Relaxed structures: Fm-3m CaO(100) on Ia-3 Sc2O3(100)

8 cells of CaO(100) on 1 of Sc2O3(100), with [010] along [001]; the film is strained by +2.7% and +2.7% in the plane and −1.0% along its normal. The learned potential PET-MAD placed the film on the substrate, for up to three pairs of terminations. DFT then relaxed up to 6 Å on each side of the interface, with the rest of the substrate held and the rest of the film rigid, and the same atoms of each slab alone.

The strained slab of Fm-3m CaO(100) alone (64 Ca and 64 O atoms), relaxed in r2SCAN+rVV10:
128
Lattice="9.8413 0 0 0 9.8413 0 0 0 30.24" pbc="T T F"
Ca 0.275 0.135 6.877
O 2.734 0.134 6.894
Ca 5.195 0.135 6.877
O 7.655 0.134 6.894
O 0.274 2.594 6.894
Ca 2.735 2.595 6.877
O 5.194 2.594 6.894
Ca 7.656 2.595 6.877
Ca 0.275 5.055 6.877
O 2.734 5.054 6.894
Ca 5.195 5.055 6.877
O 7.655 5.054 6.894
O 0.274 7.515 6.894
Ca 2.735 7.516 6.877
O 5.194 7.515 6.894
Ca 7.656 7.516 6.877
O 0.274 0.135 9.193
Ca 2.735 0.135 9.203
O 5.195 0.135 9.193
Ca 7.655 0.135 9.203
Ca 0.274 2.595 9.203
O 2.734 2.595 9.193
Ca 5.195 2.595 9.203
O 7.655 2.595 9.193
O 0.274 5.055 9.193
Ca 2.735 5.055 9.203
O 5.195 5.055 9.193
Ca 7.655 5.055 9.203
Ca 0.274 7.516 9.203
O 2.734 7.516 9.193
Ca 5.195 7.516 9.203
O 7.655 7.516 9.193
Ca 0.274 0.135 11.563
O 2.735 0.135 11.563
Ca 5.195 0.135 11.563
O 7.655 0.135 11.563
O 0.274 2.595 11.563
Ca 2.735 2.595 11.563
O 5.195 2.595 11.563
Ca 7.655 2.595 11.563
Ca 0.274 5.056 11.563
O 2.735 5.056 11.563
Ca 5.195 5.056 11.563
O 7.655 5.056 11.563
O 0.274 7.516 11.563
Ca 2.735 7.516 11.563
O 5.195 7.516 11.563
Ca 7.655 7.516 11.563
O 0.274 0.135 13.935
Ca 2.735 0.135 13.935
O 5.195 0.135 13.935
Ca 7.655 0.135 13.935
Ca 0.274 2.595 13.935
O 2.735 2.595 13.935
Ca 5.195 2.595 13.935
O 7.655 2.595 13.935
O 0.274 5.056 13.935
Ca 2.735 5.056 13.935
O 5.195 5.056 13.935
Ca 7.655 5.056 13.935
Ca 0.274 7.516 13.935
O 2.735 7.516 13.935
Ca 5.195 7.516 13.935
O 7.655 7.516 13.935
Ca 0.274 0.135 16.307
O 2.735 0.135 16.307
Ca 5.195 0.135 16.307
O 7.655 0.135 16.307
O 0.274 2.595 16.307
Ca 2.735 2.595 16.307
O 5.195 2.595 16.307
Ca 7.655 2.595 16.307
Ca 0.274 5.056 16.307
O 2.735 5.056 16.307
Ca 5.195 5.056 16.307
O 7.655 5.056 16.307
O 0.274 7.516 16.307
Ca 2.735 7.516 16.307
O 5.195 7.516 16.307
Ca 7.655 7.516 16.307
O 0.274 0.135 18.679
Ca 2.735 0.135 18.679
O 5.195 0.135 18.679
Ca 7.655 0.135 18.679
Ca 0.274 2.595 18.679
O 2.735 2.595 18.679
Ca 5.195 2.595 18.679
O 7.655 2.595 18.679
O 0.274 5.056 18.679
Ca 2.735 5.056 18.679
O 5.195 5.056 18.679
Ca 7.655 5.056 18.679
Ca 0.274 7.516 18.679
O 2.735 7.516 18.679
Ca 5.195 7.516 18.679
O 7.655 7.516 18.679
Ca 0.277 0.136 21.044
O 2.732 0.134 21.038
Ca 5.197 0.136 21.044
O 7.653 0.134 21.038
O 0.272 2.594 21.038
Ca 2.737 2.596 21.044
O 5.192 2.594 21.038
Ca 7.657 2.596 21.044
Ca 0.277 5.056 21.044
O 2.732 5.054 21.038
Ca 5.197 5.056 21.044
O 7.653 5.054 21.038
O 0.272 7.515 21.038
Ca 2.737 7.517 21.044
O 5.192 7.515 21.038
Ca 7.657 7.517 21.044
O 0.273 0.131 23.35
O 5.194 0.131 23.35
O 2.733 2.591 23.35
O 7.654 2.591 23.35
O 0.273 5.052 23.35
O 5.194 5.052 23.35
O 2.733 7.512 23.35
O 7.654 7.512 23.35
Ca 2.735 0.133 23.372
Ca 7.656 0.133 23.372
Ca 0.275 2.594 23.372
Ca 5.196 2.594 23.372
Ca 2.735 5.054 23.372
Ca 7.656 5.054 23.372
Ca 0.275 7.514 23.372
Ca 5.196 7.514 23.372

The interface (64 Ca, 160 O and 64 Sc atoms), relaxed in r2SCAN+rVV10:
288
Lattice="9.8413 0 0 0 9.8413 0 0 0 53.76" pbc="T T F"
O 6.272 3.726 7.171
O 8.486 6.121 7.169
Sc 5.436 2.523 8.329
Sc 7.379 4.925 8.287
Sc 9.33 7.316 8.333
Sc 2.461 0.001 8.739
O 3.631 1.706 9.018
O 1.294 8.139 9.016
O 6.395 1.089 9.319
O 8.736 3.509 9.325
O 6.023 6.335 9.324
O 8.369 8.752 9.32
O 1.22 0.989 9.825
O 6.046 3.674 9.841
O 8.712 6.167 9.841
O 3.703 8.853 9.826
Sc 7.507 2.391 10.492
Sc 7.256 7.45 10.493
Sc 5.036 0.363 10.597
Sc 9.727 9.479 10.598
Sc 2.496 2.328 10.691
Sc 9.573 4.614 10.712
Sc 5.191 5.227 10.713
Sc 2.428 7.515 10.693
O 3.816 3.744 11.518
O 1.106 6.099 11.517
O 8.817 1.152 11.576
O 5.946 8.691 11.576
O 1.144 3.413 11.827
O 3.778 6.429 11.828
O 3.425 1.072 11.898
O 1.496 8.77 11.899
O 6.117 1.499 12.027
O 8.262 3.804 11.979
O 6.502 6.04 11.978
O 8.647 8.345 12.026
Sc 2.46 4.919 12.644
Sc 7.38 0 12.73
Sc 9.483 2.446 13.061
Sc 4.604 2.463 13.055
Sc 0.318 7.379 13.055
Sc 5.28 7.397 13.06
Sc 2.46 0 13.43
Sc 7.38 4.921 13.462
O 1.17 1.522 14.12
O 6.091 3.399 14.12
O 8.671 6.442 14.12
O 3.75 8.32 14.12
O 8.32 1.066 14.225
O 3.399 3.855 14.225
O 1.522 5.987 14.225
O 6.442 8.775 14.225
O 3.855 1.17 14.576
O 8.775 3.75 14.576
O 5.987 6.091 14.576
O 1.066 8.671 14.576
Sc 0 0.351 15.515
Sc 2.46 2.46 15.515
Sc 7.381 2.46 15.515
Sc 4.921 4.57 15.515
Sc 0 5.272 15.515
Sc 2.46 7.381 15.515
Sc 7.381 7.381 15.515
Sc 4.921 9.49 15.515
O 5.987 1.17 16.453
O 1.066 3.75 16.453
O 3.855 6.091 16.453
O 8.775 8.671 16.453
O 1.522 1.066 16.805
O 6.442 3.855 16.805
O 8.32 5.987 16.805
O 3.399 8.775 16.805
O 8.671 1.522 16.909
O 3.75 3.399 16.909
O 1.17 6.442 16.909
O 6.091 8.32 16.909
Sc 7.381 0 17.624
Sc 2.46 4.921 17.624
Sc 0.351 2.46 17.975
Sc 5.272 2.46 17.975
Sc 4.57 7.381 17.975
Sc 9.49 7.381 17.975
Sc 2.46 0 18.326
Sc 7.381 4.921 18.326
O 3.75 1.522 19.041
O 8.671 3.399 19.041
O 6.091 6.442 19.041
O 1.17 8.32 19.041
O 6.442 1.066 19.145
O 1.522 3.855 19.145
O 3.399 5.987 19.145
O 8.32 8.775 19.145
O 1.066 1.17 19.497
O 5.987 3.75 19.497
O 8.775 6.091 19.497
O 3.855 8.671 19.497
Sc 4.921 0.351 20.435
Sc 2.46 2.46 20.435
Sc 7.381 2.46 20.435
Sc 0 4.57 20.435
Sc 4.921 5.272 20.435
Sc 2.46 7.381 20.435
Sc 7.381 7.381 20.435
Sc 0 9.49 20.435
O 8.775 1.17 21.374
O 3.855 3.75 21.374
O 1.066 6.091 21.374
O 5.987 8.671 21.374
O 3.399 1.066 21.725
O 8.32 3.855 21.725
O 6.442 5.987 21.725
O 1.522 8.775 21.725
O 6.091 1.522 21.83
O 1.17 3.399 21.83
O 3.75 6.442 21.83
O 8.671 8.32 21.83
Sc 7.381 -0.001 22.51
Sc 2.46 4.92 22.487
Sc 4.548 2.436 22.891
Sc 9.514 2.462 22.916
Sc 0.372 7.403 22.89
Sc 5.248 7.377 22.916
Sc 2.46 -0.001 23.233
Sc 7.38 4.92 23.303
O 1.19 1.492 23.944
O 3.73 8.346 23.946
O 3.331 3.797 23.966
O 1.59 6.042 23.965
O 8.333 1.041 24.059
O 6.047 3.402 24.088
O 8.713 6.437 24.084
O 6.429 8.798 24.058
O 3.886 1.141 24.39
O 8.697 3.73 24.429
O 6.063 6.109 24.429
O 1.034 8.697 24.389
Sc 4.687 4.612 25.182
Sc 0.232 5.225 25.179
Sc 7.338 2.262 25.266
Sc 7.421 7.576 25.264
Sc 0.07 0.342 25.385
Sc 4.849 9.493 25.387
Sc 2.531 2.361 25.455
Sc 2.388 7.475 25.454
O 1.099 3.661 26.003
O 3.82 6.176 26.006
O 6.081 0.987 26.248
O 8.678 8.852 26.249
O 3.832 3.483 26.586
O 1.083 6.356 26.582
O 1.391 1.1 26.725
O 3.525 8.737 26.726
O 8.467 1.784 26.897
O 6.287 8.058 26.889
Sc 2.455 4.919 27.27
Sc 7.379 9.838 27.428
Sc 0.34 2.466 27.715
Sc 4.574 7.368 27.712
O 1.327 3.906 28.536
O 3.574 5.939 28.538
O 7.38 9.834 29.463
O 9.699 2.161 29.836
O 5.069 7.66 29.836
Ca 4.759 0.117 30.025
Ca 7.328 2.525 29.978
Ca 7.433 7.297 29.981
Ca 0.162 9.704 30.023
Ca 2.494 2.591 30.112
Ca 4.805 4.847 30.088
O 7.385 4.911 30.074
Ca 0.104 4.978 30.093
Ca 2.423 7.234 30.116
O 4.915 2.477 30.169
O 0.005 7.343 30.172
O 2.46 9.824 30.191
O 2.471 4.899 30.546
O 4.972 0.001 32.39
O 7.394 2.401 32.355
Ca 9.828 2.419 32.39
Ca 4.925 2.459 32.446
Ca 7.38 4.91 32.402
Ca 4.934 7.4 32.391
O 7.367 7.421 32.356
Ca 9.835 7.365 32.449
Ca 2.46 9.831 32.444
Ca 7.38 9.832 32.426
O 9.788 9.82 32.39
O 2.426 2.41 32.469
O 9.784 4.871 32.459
O 4.98 4.951 32.459
O 2.491 7.407 32.469
Ca 2.457 4.91 32.595
O -0.001 2.45 34.803
Ca 2.46 2.45 34.803
O 4.92 2.45 34.803
Ca 7.38 2.45 34.803
Ca -0.001 4.91 34.803
O 2.46 4.91 34.803
Ca 4.92 4.91 34.803
O 7.38 4.91 34.803
O -0.001 7.371 34.803
Ca 2.46 7.371 34.803
O 4.92 7.371 34.803
Ca 7.38 7.371 34.803
Ca -0.001 9.831 34.803
O 2.46 9.831 34.803
Ca 4.92 9.831 34.803
O 7.38 9.831 34.803
Ca -0.001 2.45 37.175
O 2.46 2.45 37.175
Ca 4.92 2.45 37.175
O 7.38 2.45 37.175
O -0.001 4.91 37.175
Ca 2.46 4.91 37.175
O 4.92 4.91 37.175
Ca 7.38 4.91 37.175
Ca -0.001 7.371 37.175
O 2.46 7.371 37.175
Ca 4.92 7.371 37.175
O 7.38 7.371 37.175
O -0.001 9.831 37.175
Ca 2.46 9.831 37.175
O 4.92 9.831 37.175
Ca 7.38 9.831 37.175
O -0.001 2.45 39.547
Ca 2.46 2.45 39.547
O 4.92 2.45 39.547
Ca 7.38 2.45 39.547
Ca -0.001 4.91 39.547
O 2.46 4.91 39.547
Ca 4.92 4.91 39.547
O 7.38 4.91 39.547
O -0.001 7.371 39.547
Ca 2.46 7.371 39.547
O 4.92 7.371 39.547
Ca 7.38 7.371 39.547
Ca -0.001 9.831 39.547
O 2.46 9.831 39.547
Ca 4.92 9.831 39.547
O 7.38 9.831 39.547
Ca -0.001 2.45 41.919
O 2.46 2.45 41.919
Ca 4.92 2.45 41.919
O 7.38 2.45 41.919
O -0.001 4.91 41.919
Ca 2.46 4.91 41.919
O 4.92 4.91 41.919
Ca 7.38 4.91 41.919
Ca -0.001 7.371 41.919
O 2.46 7.371 41.919
Ca 4.92 7.371 41.919
O 7.38 7.371 41.919
O -0.001 9.831 41.919
Ca 2.46 9.831 41.919
O 4.92 9.831 41.919
Ca 7.38 9.831 41.919
O 4.918 2.449 44.278
O 9.838 2.449 44.278
Ca 2.462 2.451 44.284
Ca 7.383 2.451 44.284
Ca 0.002 4.911 44.284
O 2.457 4.909 44.278
Ca 4.922 4.911 44.284
O 7.378 4.909 44.278
Ca 2.462 7.371 44.284
O 4.918 7.369 44.278
Ca 7.383 7.371 44.284
O 9.838 7.369 44.278
Ca 0.002 9.832 44.284
O 2.457 9.83 44.278
Ca 4.922 9.832 44.284
O 7.378 9.83 44.278
Ca 0 2.449 46.612
O 2.458 2.446 46.59
Ca 4.921 2.449 46.612
O 7.379 2.446 46.59
Ca 2.461 4.909 46.612
O 4.919 4.906 46.59
Ca 7.381 4.909 46.612
O 9.839 4.906 46.59
Ca 0 7.369 46.612
O 2.458 7.367 46.59
Ca 4.921 7.369 46.612
O 7.379 7.367 46.59
Ca 2.461 9.829 46.612
O 4.919 9.827 46.59
Ca 7.381 9.829 46.612
O 9.839 9.827 46.59
